Relaxed structures: amorphous Mg0.5Y0.5O1.07N0.12 on 4H-SiC

The learned potential PET-MAD made the insulator by melting and quenching. DFT then relaxed each cell, the stacks only partly.

A periodic stack with two interfaces, and hydrogen caps where the channel is cut (C120H24Mg25N7O64Si120Y25), relaxed in r2SCAN:
385
Lattice="9.2284 5.328 0 -9.2284 5.328 0 0 0 46.888" pbc="T T T"
Si 9.191 5.31 0.03
Si 1.504 7.963 0.007
Si -1.562 2.654 0.389
C -4.635 4.417 0.612
C -1.559 4.443 0.609
C 1.507 4.415 0.61
C 4.597 4.417 0.578
C -6.176 7.081 0.586
C -3.088 7.087 0.614
C -0.025 7.076 0.622
C 3.052 7.083 0.631
C 6.111 7.092 0.593
C -1.554 9.744 0.64
C 1.518 9.755 0.617
C -0.009 1.773 0.658
Si 3.076 1.775 2.489
Si -4.623 4.437 2.501
Si 1.538 4.438 2.497
Si 4.615 4.429 2.477
Si -1.539 4.45 2.547
Si -3.082 7.105 2.496
Si -0.001 7.099 2.503
Si 3.07 7.102 2.504
Si 6.137 7.098 2.539
Si -1.544 9.755 2.507
Si 1.535 9.761 2.505
Si 0.007 1.775 2.561
C -1.538 0.888 3.142
C 1.538 0.888 3.142
C -6.152 3.552 3.142
C -3.076 3.552 3.142
C 0 3.552 3.142
C 3.076 3.552 3.142
C 6.152 3.552 3.142
C -4.614 6.216 3.142
C -1.538 6.216 3.142
C 1.538 6.216 3.142
C 4.614 6.216 3.142
C 0 8.88 3.142
Si -1.538 0.888 5.036
Si 1.538 0.888 5.036
Si -6.152 3.552 5.036
Si -3.076 3.552 5.036
Si 0 3.552 5.036
Si 3.076 3.552 5.036
Si 6.152 3.552 5.036
Si -4.614 6.216 5.036
Si -1.538 6.216 5.036
Si 1.538 6.216 5.036
Si 4.614 6.216 5.036
Si 0 8.88 5.036
C -3.076 1.776 5.666
C 0 1.776 5.666
C 3.076 1.776 5.666
C -7.69 4.44 5.666
C -4.614 4.44 5.666
C -1.538 4.44 5.666
C 1.538 4.44 5.666
C 4.614 4.44 5.666
C 7.69 4.44 5.666
C -3.076 7.104 5.666
C 0 7.104 5.666
C 3.076 7.104 5.666
Si -3.076 1.776 7.554
Si 0 1.776 7.554
Si 3.076 1.776 7.554
Si -7.69 4.44 7.554
Si -4.614 4.44 7.554
Si -1.538 4.44 7.554
Si 1.538 4.44 7.554
Si 4.614 4.44 7.554
Si 7.69 4.44 7.554
Si -3.076 7.104 7.554
Si 0 7.104 7.554
Si 3.076 7.104 7.554
C 0 0 8.178
C -4.614 2.664 8.178
C -1.538 2.664 8.178
C 1.538 2.664 8.178
C 4.614 2.664 8.178
C -6.152 5.328 8.178
C -3.076 5.328 8.178
C 0 5.328 8.178
C 3.076 5.328 8.178
C 6.152 5.328 8.178
C -1.538 7.992 8.178
C 1.538 7.992 8.178
Si 0 0 10.071
Si -4.614 2.664 10.071
Si -1.538 2.664 10.071
Si 1.538 2.664 10.071
Si 4.614 2.664 10.071
Si -6.152 5.328 10.071
Si -3.076 5.328 10.071
Si 0 5.328 10.071
Si 3.076 5.328 10.071
Si 6.152 5.328 10.071
Si -1.538 7.992 10.071
Si 1.538 7.992 10.071
C -3.076 1.776 10.702
C 0 1.776 10.702
C 3.076 1.776 10.702
C -7.69 4.44 10.702
C -4.614 4.44 10.702
C -1.538 4.44 10.702
C 1.538 4.44 10.702
C 4.614 4.44 10.702
C 7.69 4.44 10.702
C -3.076 7.104 10.702
C 0 7.104 10.702
C 3.076 7.104 10.702
H -3.076 1.776 11.772
H 0 1.776 11.772
H 3.076 1.776 11.772
H -7.69 4.44 11.772
H -4.614 4.44 11.772
H -1.538 4.44 11.772
H 1.538 4.44 11.772
H 4.614 4.44 11.772
H 7.69 4.44 11.772
H -3.076 7.104 11.772
H 0 7.104 11.772
H 3.076 7.104 11.772
H -3.076 1.776 15.632
H 0 1.776 15.632
H 3.076 1.776 15.632
H -7.69 4.44 15.632
H -4.614 4.44 15.632
H -1.538 4.44 15.632
H 1.538 4.44 15.632
H 4.614 4.44 15.632
H 7.69 4.44 15.632
H -3.076 7.104 15.632
H 0 7.104 15.632
H 3.076 7.104 15.632
C -3.076 1.776 16.702
C 0 1.776 16.702
C 3.076 1.776 16.702
C -7.69 4.44 16.702
C -4.614 4.44 16.702
C -1.538 4.44 16.702
C 1.538 4.44 16.702
C 4.614 4.44 16.702
C 7.69 4.44 16.702
C -3.076 7.104 16.702
C 0 7.104 16.702
C 3.076 7.104 16.702
Si 0 0 17.333
Si -4.614 2.664 17.333
Si -1.538 2.664 17.333
Si 1.538 2.664 17.333
Si 4.614 2.664 17.333
Si -6.152 5.328 17.333
Si -3.076 5.328 17.333
Si 0 5.328 17.333
Si 3.076 5.328 17.333
Si 6.152 5.328 17.333
Si -1.538 7.992 17.333
Si 1.538 7.992 17.333
C 0 0 19.227
C -4.614 2.664 19.227
C -1.538 2.664 19.227
C 1.538 2.664 19.227
C 4.614 2.664 19.227
C -6.152 5.328 19.227
C -3.076 5.328 19.227
C 0 5.328 19.227
C 3.076 5.328 19.227
C 6.152 5.328 19.227
C -1.538 7.992 19.227
C 1.538 7.992 19.227
Si -3.076 1.776 19.85
Si 0 1.776 19.85
Si 3.076 1.776 19.85
Si -7.69 4.44 19.85
Si -4.614 4.44 19.85
Si -1.538 4.44 19.85
Si 1.538 4.44 19.85
Si 4.614 4.44 19.85
Si 7.69 4.44 19.85
Si -3.076 7.104 19.85
Si 0 7.104 19.85
Si 3.076 7.104 19.85
C -3.076 1.776 21.738
C 0 1.776 21.738
C 3.076 1.776 21.738
C -7.69 4.44 21.738
C -4.614 4.44 21.738
C -1.538 4.44 21.738
C 1.538 4.44 21.738
C 4.614 4.44 21.738
C 7.69 4.44 21.738
C -3.076 7.104 21.738
C 0 7.104 21.738
C 3.076 7.104 21.738
Si -1.538 0.888 22.369
Si 1.538 0.888 22.369
Si -6.152 3.552 22.369
Si -3.076 3.552 22.369
Si 0 3.552 22.369
Si 3.076 3.552 22.369
Si 6.152 3.552 22.369
Si -4.614 6.216 22.369
Si -1.538 6.216 22.369
Si 1.538 6.216 22.369
Si 4.614 6.216 22.369
Si 0 8.88 22.369
C -1.538 0.888 24.262
C 1.538 0.888 24.262
C -6.152 3.552 24.262
C -3.076 3.552 24.262
C 0 3.552 24.262
C 3.076 3.552 24.262
C 6.152 3.552 24.262
C -4.614 6.216 24.262
C -1.538 6.216 24.262
C 1.538 6.216 24.262
C 4.614 6.216 24.262
C 0 8.88 24.262
Si -0.006 1.785 24.843
Si -7.683 4.439 24.932
Si -4.598 4.433 24.938
Si -1.539 4.435 24.923
Si 1.545 4.442 24.854
Si 4.623 4.448 24.905
Si 7.707 4.452 24.888
Si -6.147 7.102 24.866
Si -3.082 7.103 24.874
Si 0.002 7.084 24.901
Si 3.081 7.123 24.93
Si 6.141 7.104 24.912
C -0.017 1.831 26.701
C 1.609 4.444 26.731
C -1.514 4.428 26.793
C -7.67 4.464 26.811
C -4.546 4.46 26.827
C 4.65 4.46 26.788
C -6.123 7.102 26.784
C -3.077 7.133 26.78
C 3.073 7.149 26.817
C 6.145 7.085 26.79
C -1.464 9.808 26.835
C 0.012 7.04 26.869
Si 1.547 2.662 27.083
Si -1.514 8.004 27.073
Si -1.572 2.66 27.404
Si 4.622 2.704 27.437
Si -6.101 5.311 27.419
Si 3.115 5.378 27.394
Si 0.104 0.145 27.528
Si -4.595 2.681 27.493
Si 0.06 5.156 27.529
Si 6.193 5.33 27.455
Si 1.519 8.023 27.55
Si -2.977 5.372 27.554
O -1.647 2.545 29.026
O -6.071 5.377 29.036
O 3.181 5.393 29.008
N 0.231 0.62 29.137
O -4.541 2.695 29.133
O 4.58 2.727 29.063
O 6.283 5.211 29.097
N 0.303 4.824 29.176
N -2.791 5.556 29.227
N 1.335 8.053 29.227
Mg 4.684 4.51 29.924
Mg -7.721 4.681 29.908
Mg 0.053 2.919 30.077
Mg -2.894 3.605 30.107
Mg 7.787 5.876 30.214
Y -0.417 6.661 30.169
Y -4.565 6.167 30.432
Mg 1.979 4.849 30.482
Y 3.07 7.611 30.704
O 1.628 3.132 31.403
O 3.824 5.16 31.514
O 1.339 6.432 31.47
O -1.215 3.105 31.617
O -6.879 4.265 31.578
O -4.035 4.258 31.64
O 8.271 4.863 31.833
O -4.315 7.66 32.048
O -1.425 6.648 32.158
Mg 3.336 3.488 32.417
Y -2.28 8.636 32.765
Y -2.186 4.585 32.965
Mg -5.427 4.401 33.147
Y 0.41 2.92 33.289
Y 0.888 10.101 33.252
Y 0.788 6.78 33.558
O -6.362 6.067 33.784
Mg -4.516 6.895 33.937
O 2.484 8.335 33.868
O -0.052 4.868 34.07
O -0.457 8.5 34.076
O 2.616 3.473 34.287
O -3.804 5.111 34.346
O -1.873 3.047 34.624
O 0.335 1.123 34.667
N -3.405 8.491 34.709
Y 4.19 4.423 35.533
Y 2.225 1.563 35.828
Mg -2.853 4.23 35.812
Mg -1.08 1.818 35.863
O 1.102 6.696 35.913
Y -1.573 7.725 35.965
Y 2.82 8.072 35.999
Mg 0.242 4.927 36.106
O 4.389 6.571 36.24
O -6.124 4.972 36.51
O -1.632 5.59 36.73
O 0.263 2.99 36.925
O 3.252 3.247 37.1
O -0.288 8.755 37.394
O 7.459 6.306 37.532
O -3.098 3.72 37.735
O -3.015 7.96 37.691
Mg 0.822 7.261 38.146
Y 5.288 7.095 38.155
Mg -1.087 4.192 38.337
Mg -6.597 4.735 38.333
O 2.715 8.027 38.346
Y -3.429 5.885 38.383
Mg 1.674 3.511 38.453
O 0.66 5.314 38.516
Mg -0.063 1.446 38.574
Mg 4.524 3.295 38.601
Y 7.414 4.367 38.566
O 1.874 1.181 38.739
O 5.312 5.041 38.991
O -0.183 3.063 39.686
O -5.321 4.798 39.869
O 2.992 3.628 40.007
O -4.106 7.254 40.004
O -2.109 5.208 40.056
O 8.529 5.533 40.087
O 0.5 7.759 40.15
Y -6.101 6.794 40.64
O 4.98 7.51 40.593
Y 2.703 8.106 40.69
Y 0.393 5.449 40.774
Y 4.313 5.178 40.949
Mg -3.778 4.2 40.957
Mg -2.594 6.839 41.326
Y -1.018 2.125 41.425
O 2.404 6.061 41.535
Y -0.252 9.272 41.573
O -2.383 8.777 41.846
O 0.272 3.814 42.438
O -3.568 5.504 42.519
N 1.965 9.367 42.509
O -0.788 6.536 42.561
O -0.435 0.541 42.759
O 2.972 1.895 42.85
O 4.361 4.673 43.043
O -2.212 2.641 43.23
Y 2.249 3.92 43.56
Y -1.683 4.699 43.617
Y -7.769 5.922 43.782
Y 6.094 3.543 43.88
Mg -4.659 6.077 44.094
Mg 2.883 8.714 44.221
Mg -1.559 1.085 44.268
Mg -0.001 7.11 44.296
Mg 4.525 6.116 44.377
N 6.209 5.373 45.129
O 1.465 2.604 45.205
O -6.131 5.188 45.208
O -3.136 5.282 45.239
O -0.102 5.321 45.204
O 2.953 5.307 45.242
O -4.587 7.809 45.191
O 4.41 7.906 45.192
O -1.523 7.976 45.222
O -0.081 0.195 45.328
O 1.456 7.95 45.266
Si 1.523 2.656 46.829
Si -0.005 5.313 46.839
Si 6.162 5.289 46.805
Si -4.627 7.952 46.832
Si 4.549 7.983 46.828
Si -6.17 5.295 46.874
Si -3.12 5.32 46.855
Si 3.031 5.304 46.866
Si -1.551 7.978 46.861

A periodic stack with two interfaces, and hydrogen caps where the channel is cut (C120H24Mg25N7O64Si120Y25), relaxed in r2SCAN:
385
Lattice="9.2284 5.328 0 -9.2284 5.328 0 0 0 46.3244" pbc="T T T"
Si -0.018 0.027 0.008
Si -1.559 2.689 0.003
Si 1.557 2.693 0.037
Si 4.619 2.676 0.019
Si -0.006 5.324 0.023
Si 3.095 5.322 0.028
Si -1.556 7.993 0.021
Si 1.508 8.03 0.004
C -3.11 1.799 0.595
C -0.01 1.803 0.618
C 3.079 1.789 0.626
C -4.654 4.45 0.566
C -7.708 4.467 0.613
C -1.568 4.462 0.59
C 1.54 4.457 0.638
C 7.666 4.456 0.594
C -3.085 7.101 0.603
C -0.014 7.118 0.623
C 3.036 7.11 0.624
C 4.613 4.446 0.65
Si -3.083 1.78 2.504
Si -0.002 1.782 2.515
Si -7.689 4.443 2.51
Si -4.619 4.443 2.481
Si -1.548 4.446 2.491
Si 1.539 4.442 2.524
Si 4.616 4.439 2.525
Si 7.683 4.441 2.506
Si -6.148 7.103 2.515
Si -3.076 7.096 2.499
Si -0.003 7.106 2.518
Si 3.069 7.107 2.517
C -1.538 0.888 3.142
C 1.538 0.888 3.142
C -6.152 3.552 3.142
C -3.076 3.552 3.142
C 0 3.552 3.142
C 3.076 3.552 3.142
C 6.152 3.552 3.142
C -4.614 6.216 3.142
C -1.538 6.216 3.142
C 1.538 6.216 3.142
C 4.614 6.216 3.142
C 0 8.88 3.142
Si -1.538 0.888 5.036
Si 1.538 0.888 5.036
Si -6.152 3.552 5.036
Si -3.076 3.552 5.036
Si 0 3.552 5.036
Si 3.076 3.552 5.036
Si 6.152 3.552 5.036
Si -4.614 6.216 5.036
Si -1.538 6.216 5.036
Si 1.538 6.216 5.036
Si 4.614 6.216 5.036
Si 0 8.88 5.036
C -3.076 1.776 5.666
C 0 1.776 5.666
C 3.076 1.776 5.666
C -7.69 4.44 5.666
C -4.614 4.44 5.666
C -1.538 4.44 5.666
C 1.538 4.44 5.666
C 4.614 4.44 5.666
C 7.69 4.44 5.666
C -3.076 7.104 5.666
C 0 7.104 5.666
C 3.076 7.104 5.666
Si -3.076 1.776 7.554
Si 0 1.776 7.554
Si 3.076 1.776 7.554
Si -7.69 4.44 7.554
Si -4.614 4.44 7.554
Si -1.538 4.44 7.554
Si 1.538 4.44 7.554
Si 4.614 4.44 7.554
Si 7.69 4.44 7.554
Si -3.076 7.104 7.554
Si 0 7.104 7.554
Si 3.076 7.104 7.554
C 0 0 8.178
C -4.614 2.664 8.178
C -1.538 2.664 8.178
C 1.538 2.664 8.178
C 4.614 2.664 8.178
C -6.152 5.328 8.178
C -3.076 5.328 8.178
C 0 5.328 8.178
C 3.076 5.328 8.178
C 6.152 5.328 8.178
C -1.538 7.992 8.178
C 1.538 7.992 8.178
Si 0 0 10.071
Si -4.614 2.664 10.071
Si -1.538 2.664 10.071
Si 1.538 2.664 10.071
Si 4.614 2.664 10.071
Si -6.152 5.328 10.071
Si -3.076 5.328 10.071
Si 0 5.328 10.071
Si 3.076 5.328 10.071
Si 6.152 5.328 10.071
Si -1.538 7.992 10.071
Si 1.538 7.992 10.071
C -3.076 1.776 10.702
C 0 1.776 10.702
C 3.076 1.776 10.702
C -7.69 4.44 10.702
C -4.614 4.44 10.702
C -1.538 4.44 10.702
C 1.538 4.44 10.702
C 4.614 4.44 10.702
C 7.69 4.44 10.702
C -3.076 7.104 10.702
C 0 7.104 10.702
C 3.076 7.104 10.702
H -3.076 1.776 11.772
H 0 1.776 11.772
H 3.076 1.776 11.772
H -7.69 4.44 11.772
H -4.614 4.44 11.772
H -1.538 4.44 11.772
H 1.538 4.44 11.772
H 4.614 4.44 11.772
H 7.69 4.44 11.772
H -3.076 7.104 11.772
H 0 7.104 11.772
H 3.076 7.104 11.772
H -3.076 1.776 15.632
H 0 1.776 15.632
H 3.076 1.776 15.632
H -7.69 4.44 15.632
H -4.614 4.44 15.632
H -1.538 4.44 15.632
H 1.538 4.44 15.632
H 4.614 4.44 15.632
H 7.69 4.44 15.632
H -3.076 7.104 15.632
H 0 7.104 15.632
H 3.076 7.104 15.632
C -3.076 1.776 16.702
C 0 1.776 16.702
C 3.076 1.776 16.702
C -7.69 4.44 16.702
C -4.614 4.44 16.702
C -1.538 4.44 16.702
C 1.538 4.44 16.702
C 4.614 4.44 16.702
C 7.69 4.44 16.702
C -3.076 7.104 16.702
C 0 7.104 16.702
C 3.076 7.104 16.702
Si 0 0 17.333
Si -4.614 2.664 17.333
Si -1.538 2.664 17.333
Si 1.538 2.664 17.333
Si 4.614 2.664 17.333
Si -6.152 5.328 17.333
Si -3.076 5.328 17.333
Si 0 5.328 17.333
Si 3.076 5.328 17.333
Si 6.152 5.328 17.333
Si -1.538 7.992 17.333
Si 1.538 7.992 17.333
C 0 0 19.227
C -4.614 2.664 19.227
C -1.538 2.664 19.227
C 1.538 2.664 19.227
C 4.614 2.664 19.227
C -6.152 5.328 19.227
C -3.076 5.328 19.227
C 0 5.328 19.227
C 3.076 5.328 19.227
C 6.152 5.328 19.227
C -1.538 7.992 19.227
C 1.538 7.992 19.227
Si -3.076 1.776 19.85
Si 0 1.776 19.85
Si 3.076 1.776 19.85
Si -7.69 4.44 19.85
Si -4.614 4.44 19.85
Si -1.538 4.44 19.85
Si 1.538 4.44 19.85
Si 4.614 4.44 19.85
Si 7.69 4.44 19.85
Si -3.076 7.104 19.85
Si 0 7.104 19.85
Si 3.076 7.104 19.85
C -3.076 1.776 21.738
C 0 1.776 21.738
C 3.076 1.776 21.738
C -7.69 4.44 21.738
C -4.614 4.44 21.738
C -1.538 4.44 21.738
C 1.538 4.44 21.738
C 4.614 4.44 21.738
C 7.69 4.44 21.738
C -3.076 7.104 21.738
C 0 7.104 21.738
C 3.076 7.104 21.738
Si -1.538 0.888 22.369
Si 1.538 0.888 22.369
Si -6.152 3.552 22.369
Si -3.076 3.552 22.369
Si 0 3.552 22.369
Si 3.076 3.552 22.369
Si 6.152 3.552 22.369
Si -4.614 6.216 22.369
Si -1.538 6.216 22.369
Si 1.538 6.216 22.369
Si 4.614 6.216 22.369
Si 0 8.88 22.369
C -1.538 0.888 24.262
C 1.538 0.888 24.262
C -6.152 3.552 24.262
C -3.076 3.552 24.262
C 0 3.552 24.262
C 3.076 3.552 24.262
C 6.152 3.552 24.262
C -4.614 6.216 24.262
C -1.538 6.216 24.262
C 1.538 6.216 24.262
C 4.614 6.216 24.262
C 0 8.88 24.262
Si -3.067 1.771 24.908
Si -0.002 1.777 24.905
Si -7.679 4.439 24.891
Si -4.607 4.437 24.896
Si -1.534 4.43 24.919
Si 1.534 4.432 24.904
Si 4.613 4.436 24.889
Si 7.692 4.442 24.89
Si -6.15 7.101 24.908
Si -3.08 7.101 24.892
Si 0.002 7.1 24.888
Si 3.084 7.098 24.891
C 0.007 1.759 26.778
C -7.651 4.42 26.797
C -4.581 4.427 26.773
C -1.517 4.423 26.831
C 1.535 4.412 26.797
C 4.618 4.416 26.789
C -6.137 7.086 26.802
C -3.074 7.098 26.793
C 0.011 7.099 26.789
C 3.105 7.077 26.77
C 6.183 7.072 26.785
C -1.522 9.756 26.803
Si -9.185 5.33 27.358
Si -6.093 5.309 27.407
Si -3.058 5.316 27.406
Si 0.023 5.324 27.421
Si 3.067 5.298 27.369
Si 6.147 5.308 27.391
Si -4.618 7.975 27.424
Si -1.537 7.974 27.379
Si 1.585 7.954 27.367
Si -4.56 2.644 27.458
Si -1.52 2.623 27.533
Si 1.531 2.614 27.502
O 3.066 5.24 29.039
O -9.146 5.297 29.038
O 1.616 7.896 29.034
N -4.506 2.65 29.118
O 4.614 2.674 29.115
O 6.112 5.203 29.091
O -6.02 5.291 29.078
O -3.043 5.398 29.072
O 0.062 5.431 29.102
O -1.574 7.962 29.058
N -1.503 2.604 29.243
N 1.521 2.561 29.18
Mg 7.703 6.075 29.888
Mg 4.517 6.193 29.917
Mg 2.99 3.504 30.048
Mg -3.033 3.64 30.033
Mg 0.033 3.632 30.052
Mg -7.459 6.148 30.114
Mg 3.228 8.789 30.125
Mg 1.67 6.13 30.246
Mg -4.562 6.245 30.199
Mg -1.508 6.191 30.157
Mg -3.124 8.801 30.231
Y 0.079 8.804 30.282
O 3.167 7.064 31.194
O -7.495 4.419 31.305
O -2.987 7.107 31.308
O 1.707 4.351 31.44
O 7.787 4.695 31.42
O -4.432 4.462 31.528
O -1.34 4.575 31.462
O -6.084 6.919 31.669
O 0.074 7.061 31.717
O 4.745 4.574 31.798
Y -2.944 5.508 32.705
Mg 6.459 4.798 32.793
Y -6.2 4.912 32.942
Y 0.336 4.983 33.027
Y 3.981 6.486 32.987
Y 3.065 3.3 33.087
Y -0.083 8.535 33.456
O 1.023 2.911 33.94
O 2.492 5.341 34.021
O -8.204 5.107 34.117
N 6.229 6.491 34.09
Y -0.518 1.457 34.336
O -4.52 5.5 34.317
O 3.424 8.17 34.326
O -1.952 9.086 34.28
O -1.747 4.349 34.358
O 0.173 6.739 34.661
Y -3.622 3.193 35.04
O 4.326 3.341 35.278
Mg 2.071 6.912 35.321
Y 6.04 4.708 35.782
Mg -4.614 6.725 35.825
Mg -7.617 5.347 36.036
Y -1.059 5.542 36.127
O -0.403 0.636 36.393
Y 2.391 3.69 36.685
O 1.727 8.844 36.744
O -6.372 6.676 36.777
O 2.571 5.936 36.977
O -3.126 6.026 36.975
N -3.333 2.666 37.186
N 0.129 3.984 37.217
O 6.788 3.926 37.685
O -0.536 6.988 37.843
Y -1.101 2.209 37.853
Y 3.341 7.973 37.934
Y -0.18 9.253 37.905
Mg -3.418 4.47 38.184
Mg 0.934 5.741 38.293
Mg -2.45 7.345 38.264
O 3.051 3.436 38.841
O -5.194 4.519 38.928
Y -6.182 6.466 39.01
O -8.222 5.672 39.059
O 2.13 7.088 39.458
O -2.466 4.154 39.89
O -3.522 7.197 39.915
O -0.772 8.903 39.969
O -1.355 1.746 40.079
O 0.823 5.027 40.187
Mg -3.247 2.309 40.413
Y 3.035 5.048 40.395
Y 6.225 3.978 40.532
O 5.057 5.927 40.518
Y 0.522 7.27 40.94
Y 0.028 0.189 40.995
Y -0.563 3.767 41.053
Y -3.505 5.489 41.284
O -5.645 5.779 41.847
O -1.236 5.862 41.935
O 0.623 2.112 42.114
O -3.931 3.108 42.137
O 4.359 3.872 42.139
O 1.052 9.135 42.138
O 2.466 6.504 42.245
O 7.386 4.306 42.337
Y -6.156 3.901 43.08
Y 4.559 6.084 43.109
Y 3.148 2.117 43.282
Mg 6.137 3.611 43.747
Mg -0.205 9.133 43.683
Mg -3.136 3.447 43.91
Mg -1.502 6.115 43.857
Mg 0.024 1.869 43.96
Mg 1.62 6.204 43.961
N -3.175 5.322 44.443
O -6.268 5.452 44.612
O 4.461 7.93 44.633
O -1.536 7.988 44.645
O -0.032 0.082 44.692
O -1.565 2.65 44.665
O 1.586 2.688 44.722
O 4.665 2.717 44.7
O 5.989 5.337 44.655
O 0.064 5.394 44.698
O 3.145 5.36 44.709
O 1.46 8.068 44.651
Si -3.136 5.345 46.148
Si -6.185 5.363 46.27
Si 6.113 5.353 46.302
Si 4.544 7.993 46.315
